Relaxed structures: I4/mmm Pt2Si(112) on R-3m Bi2Se3(0001)

4 cells of Pt2Si(112) on 6 of Bi2Se3(0001), with [11-1] along [1-210]; the film is strained by +1.7% and −3.2% in the plane and +0.5% along its normal. The learned potential PET-MAD placed the film on the substrate, for up to three pairs of terminations. DFT then relaxed up to 6 Å on each side of the interface, with the rest of the substrate held and the rest of the film rigid, and the same atoms of each slab alone.

The interface (36 Bi, 48 Pt, 54 Se and 24 Si atoms), relaxed in r2SCAN+rVV10:
162
Lattice="4.1476 0 0 0 21.5513 0 0 0 53.76" pbc="T T F"
Se 0.008 0.007 7.358
Se 2.082 3.599 7.358
Se 0.008 7.19 7.358
Se 2.082 10.782 7.358
Se 0.008 14.374 7.358
Se 2.082 17.966 7.358
Bi 2.08 1.204 8.897
Bi 0.006 4.795 8.897
Bi 2.08 8.387 8.897
Bi 0.006 11.979 8.897
Bi 2.08 15.571 8.897
Bi 0.006 19.163 8.897
Se 0.005 2.398 10.834
Se 2.079 5.99 10.834
Se 0.005 9.582 10.834
Se 2.079 13.174 10.834
Se 0.005 16.766 10.834
Se 2.079 20.358 10.834
Bi 0 0 12.753
Bi 2.074 3.592 12.753
Bi 0 7.184 12.753
Bi 2.074 10.776 12.753
Bi 0 14.368 12.753
Bi 2.074 17.959 12.753
Se 2.074 1.197 14.311
Se 0 4.789 14.311
Se 2.074 8.381 14.311
Se 0 11.973 14.311
Se 2.074 15.565 14.311
Se 0 19.157 14.311
Se 0 2.395 17.058
Se 2.074 5.987 17.058
Se 0 9.578 17.058
Se 2.074 13.17 17.058
Se 0 16.762 17.058
Se 2.074 20.354 17.058
Bi 0 0 18.617
Bi 2.074 3.592 18.617
Bi 0 7.184 18.617
Bi 2.074 10.776 18.617
Bi 0 14.368 18.617
Bi 2.074 17.959 18.617
Se 2.074 1.197 20.552
Se 0 4.789 20.552
Se 2.074 8.381 20.552
Se 0 11.973 20.552
Se 2.074 15.565 20.552
Se 0 19.157 20.552
Bi 0 2.395 22.488
Bi 2.074 5.987 22.488
Bi 0 9.578 22.488
Bi 2.074 13.17 22.488
Bi 0 16.762 22.488
Bi 2.074 20.354 22.488
Se 0 0 24.047
Se 2.074 3.592 24.047
Se 0 7.184 24.047
Se 2.074 10.776 24.047
Se 0 14.368 24.047
Se 2.074 17.959 24.047
Se 2.074 1.197 26.793
Se 0 4.789 26.793
Se 2.074 8.381 26.793
Se 0 11.973 26.793
Se 2.074 15.565 26.793
Se 0 19.157 26.793
Bi 0 2.395 28.352
Bi 2.074 5.987 28.352
Bi 0 9.578 28.352
Bi 2.074 13.17 28.352
Bi 0 16.762 28.352
Bi 2.074 20.354 28.352
Se 2.092 3.536 30.226
Se 4.118 14.314 30.228
Se 4.072 7.277 30.306
Se 2.104 10.762 30.332
Se 2.147 18.032 30.301
Se 4.107 21.539 30.39
Bi 0.037 4.801 32.028
Bi 2.022 15.558 32.043
Bi 4.114 11.922 32.223
Bi 2.118 1.158 32.263
Bi 1.998 8.395 32.356
Bi 0.085 19.158 32.371
Se 2.142 5.851 33.7
Se 2.125 13.286 33.712
Se 4.061 16.588 33.741
Se 4.081 2.571 33.763
Se 3.926 9.613 34.083
Se 2.321 20.392 34.074
Pt 3.131 0.134 36.295
Si 1.041 1.437 36.341
Pt 3.086 2.815 36.261
Pt 3.079 5.534 36.267
Si 0.993 6.889 36.335
Pt 3.095 8.205 36.312
Pt 3.063 10.906 36.27
Si 0.967 12.236 36.345
Pt 3.059 13.591 36.262
Pt 3.108 16.313 36.267
Si 1.071 17.69 36.333
Pt 3.151 18.98 36.333
Si 3.2 4.188 38.244
Si 3.194 14.944 38.243
Pt 1.132 2.844 38.298
Pt 1.105 5.516 38.312
Pt 1.149 8.235 38.342
Si 3.229 9.576 38.283
Pt 1.146 10.902 38.344
Pt 1.099 13.618 38.313
Pt 1.129 16.289 38.297
Pt 1.112 19.013 38.349
Si 3.189 20.35 38.304
Pt 1.112 0.124 38.352
Pt 3.3 0.148 40.346
Si 1.234 1.498 40.331
Pt 3.311 2.839 40.309
Pt 3.305 5.527 40.324
Si 1.239 6.861 40.329
Pt 3.316 8.22 40.335
Pt 3.319 10.921 40.34
Si 1.241 12.276 40.331
Pt 3.304 13.612 40.325
Pt 3.303 16.299 40.308
Si 1.226 17.639 40.33
Pt 3.293 18.993 40.34
Pt 1.336 0.138 42.357
Pt 1.337 2.838 42.357
Si 3.409 4.182 42.364
Pt 1.336 5.525 42.357
Pt 1.337 8.226 42.357
Si 3.409 9.57 42.364
Pt 1.336 10.913 42.357
Pt 1.337 13.613 42.357
Si 3.409 14.958 42.364
Pt 1.336 16.301 42.357
Pt 1.337 19.001 42.357
Si 3.409 20.345 42.364
Pt 3.511 0.149 44.372
Si 1.432 1.491 44.407
Pt 3.512 2.829 44.375
Pt 3.511 5.537 44.372
Si 1.432 6.879 44.407
Pt 3.512 8.217 44.375
Pt 3.511 10.924 44.372
Si 1.432 12.267 44.407
Pt 3.512 13.605 44.375
Pt 3.511 16.312 44.372
Si 1.432 17.654 44.407
Pt 3.512 18.992 44.375
Pt 1.487 0.125 46.338
Pt 1.485 2.858 46.338
Pt 1.487 5.513 46.338
Pt 1.485 8.246 46.338
Pt 1.487 10.901 46.338
Pt 1.485 13.634 46.338
Pt 1.487 16.289 46.338
Pt 1.485 19.022 46.338
Si 3.558 4.187 46.447
Si 3.558 9.575 46.447
Si 3.558 14.963 46.447
Si 3.558 20.351 46.447

The strained slab of I4/mmm Pt2Si(112) alone (48 Pt and 24 Si atoms), relaxed in r2SCAN+rVV10:
72
Lattice="4.1476 0 0 0 21.5513 0 0 0 24" pbc="T T F"
Si 1.215 1.487 6.915
Si 1.216 6.875 6.915
Si 1.216 12.263 6.915
Si 1.215 17.651 6.915
Pt 3.292 0.169 7.035
Pt 3.292 2.805 7.035
Pt 3.292 5.557 7.035
Pt 3.293 8.193 7.035
Pt 3.292 10.945 7.035
Pt 3.292 13.581 7.035
Pt 3.292 16.332 7.035
Pt 3.292 18.969 7.035
Pt 1.25 0.13 8.987
Pt 1.25 2.844 8.988
Si 3.326 4.181 8.961
Pt 1.251 5.518 8.987
Pt 1.251 8.232 8.988
Si 3.326 9.569 8.961
Pt 1.251 10.906 8.987
Pt 1.25 13.619 8.988
Si 3.326 14.957 8.961
Pt 1.25 16.293 8.987
Pt 1.25 19.007 8.988
Si 3.326 20.344 8.961
Pt 3.393 0.142 10.998
Si 1.321 1.486 10.978
Pt 3.393 2.831 10.997
Pt 3.393 5.53 10.998
Si 1.321 6.874 10.978
Pt 3.394 8.219 10.997
Pt 3.393 10.918 10.998
Si 1.321 12.262 10.978
Pt 3.393 13.606 10.997
Pt 3.393 16.306 10.998
Si 1.321 17.65 10.978
Pt 3.393 18.994 10.997
Pt 1.395 0.136 13.015
Pt 1.396 2.836 13.015
Si 3.468 4.181 13.022
Pt 1.395 5.524 13.015
Pt 1.396 8.224 13.015
Si 3.468 9.568 13.022
Pt 1.395 10.912 13.015
Pt 1.396 13.612 13.015
Si 3.468 14.956 13.022
Pt 1.395 16.3 13.015
Pt 1.396 19 13.015
Si 3.468 20.344 13.022
Pt 3.571 0.147 15.03
Pt 3.571 2.828 15.033
Pt 3.571 5.535 15.03
Pt 3.571 8.215 15.033
Pt 3.571 10.923 15.03
Pt 3.571 13.603 15.033
Pt 3.571 16.311 15.03
Pt 3.571 18.991 15.033
Si 1.491 1.49 15.066
Si 1.491 6.877 15.066
Si 1.491 12.265 15.066
Si 1.491 17.653 15.066
Pt 1.546 0.124 16.996
Pt 1.544 2.857 16.996
Pt 1.546 5.512 16.996
Pt 1.544 8.245 16.996
Pt 1.546 10.9 16.996
Pt 1.544 13.632 16.996
Pt 1.546 16.288 16.996
Pt 1.544 19.02 16.996
Si 3.617 4.186 17.105
Si 3.617 9.574 17.105
Si 3.617 14.961 17.105
Si 3.617 20.349 17.105
